Relaxed surfaces of Ta3In2C2 (P63/mmc)

Miller indices refer to the conventional cell with roughly a = 3.1 Å, c = 25.4 Å. A slab's termination, or an adsorbate's site, needn't be the most stable one. Unless it was free, the lattice is the bulk crystal's, which may come from another functional.

A (0001) slab (4 C, 4 In and 6 Ta atoms), relaxed in r2SCAN:
14
Lattice="3.1458 0 0 -1.5729 2.7243 0 0 0 37.4644" pbc="T T F"
In 1.573 0.908 7.36
Ta 0 1.816 9.846
C 1.573 0.908 11.066
Ta 0 0 12.39
C 0 1.816 13.683
Ta 1.573 0.908 14.898
In 0 1.816 17.319
In 0 1.816 20.145
Ta 1.573 0.908 22.566
C 0 1.816 23.781
Ta 0 0 25.074
C 1.573 0.908 26.398
Ta 0 1.816 27.619
In 1.573 0.908 30.104

A (0001) slab with CO added as an adsorbate (17 C, 16 In, 1 O and 24 Ta atoms), relaxed in r2SCAN with the first 28 atoms held:
58
Lattice="6.2916 0 0 -3.1458 5.4487 0 0 0 37.4644" pbc="T T F"
In 1.573 0.908 6.11
In 4.719 0.908 6.11
In 0 3.632 6.11
In 3.146 3.632 6.11
Ta 0 1.816 8.596
Ta 3.146 1.816 8.596
Ta -1.573 4.541 8.596
Ta 1.573 4.541 8.596
C 1.573 0.908 9.816
C 4.719 0.908 9.816
C 0 3.632 9.816
C 3.146 3.632 9.816
Ta 0 0 11.14
Ta 3.146 0 11.14
Ta -1.573 2.724 11.14
Ta 1.573 2.724 11.14
C 0 1.816 12.433
C 3.146 1.816 12.433
C -1.573 4.541 12.433
C 1.573 4.541 12.433
Ta 1.573 0.908 13.648
Ta 4.719 0.908 13.648
Ta 0 3.632 13.648
Ta 3.146 3.632 13.648
In 0 1.816 16.069
In 3.146 1.816 16.069
In -1.573 4.541 16.069
In 1.573 4.541 16.069
In 0 1.819 18.903
In 3.146 1.819 18.904
In -1.573 4.543 18.904
In 1.571 4.544 18.904
Ta 1.571 0.912 21.325
Ta 4.719 0.913 21.327
Ta -0.001 3.635 21.327
Ta 3.144 3.637 21.328
C -0.002 1.821 22.528
C 3.147 1.82 22.523
C -1.573 4.543 22.523
C 1.572 4.545 22.528
Ta 0.003 0.006 23.83
Ta 3.142 0.005 23.828
Ta -1.575 2.729 23.845
Ta 1.572 2.725 23.829
C 4.722 0.913 25.146
C 0.001 3.633 25.146
C 3.144 3.637 25.146
C 1.573 0.912 25.164
Ta 1.573 4.545 26.308
Ta -0.004 1.823 26.364
Ta 3.155 1.817 26.358
Ta -1.566 4.537 26.359
In 1.524 0.939 28.826
In 3.066 3.682 28.766
In 4.721 0.862 28.858
In 0.049 3.662 28.856
C -1.041 2.429 30.644
O -1.065 2.442 31.803

A (0001) slab with CO added as an adsorbate (17 C, 16 In, 1 O and 24 Ta atoms), relaxed in r2SCAN with the first 28 atoms held:
58
Lattice="6.2916 0 0 -3.1458 5.4487 0 0 0 37.4644" pbc="T T F"
In 1.573 0.908 6.11
In 4.719 0.908 6.11
In 0 3.632 6.11
In 3.146 3.632 6.11
Ta 0 1.816 8.596
Ta 3.146 1.816 8.596
Ta -1.573 4.541 8.596
Ta 1.573 4.541 8.596
C 1.573 0.908 9.816
C 4.719 0.908 9.816
C 0 3.632 9.816
C 3.146 3.632 9.816
Ta 0 0 11.14
Ta 3.146 0 11.14
Ta -1.573 2.724 11.14
Ta 1.573 2.724 11.14
C 0 1.816 12.433
C 3.146 1.816 12.433
C -1.573 4.541 12.433
C 1.573 4.541 12.433
Ta 1.573 0.908 13.648
Ta 4.719 0.908 13.648
Ta 0 3.632 13.648
Ta 3.146 3.632 13.648
In 0 1.816 16.069
In 3.146 1.816 16.069
In -1.573 4.541 16.069
In 1.573 4.541 16.069
In 0 1.814 18.903
In 3.146 1.814 18.903
In -1.573 4.539 18.902
In 1.573 4.539 18.902
Ta 1.573 0.906 21.326
Ta 4.719 0.906 21.326
Ta 0 3.63 21.326
Ta 3.146 3.63 21.326
C 0 1.814 22.53
C 3.146 1.814 22.53
C -1.573 4.538 22.53
C 1.573 4.538 22.53
Ta 1.573 2.722 23.827
Ta 4.719 2.722 23.828
Ta 0 5.446 23.828
Ta 3.146 5.446 23.828
C 1.573 0.905 25.151
C 4.719 0.905 25.152
C 0 3.63 25.152
C 3.146 3.63 25.152
Ta -0.001 1.813 26.357
Ta 3.146 1.813 26.357
Ta -1.573 4.538 26.36
Ta 1.573 4.538 26.36
In 1.573 0.907 28.844
In 4.719 0.905 28.853
In -0.001 3.625 28.852
In 3.146 3.625 28.852
C 1.573 1.174 32.607
O 1.573 2.206 33.063
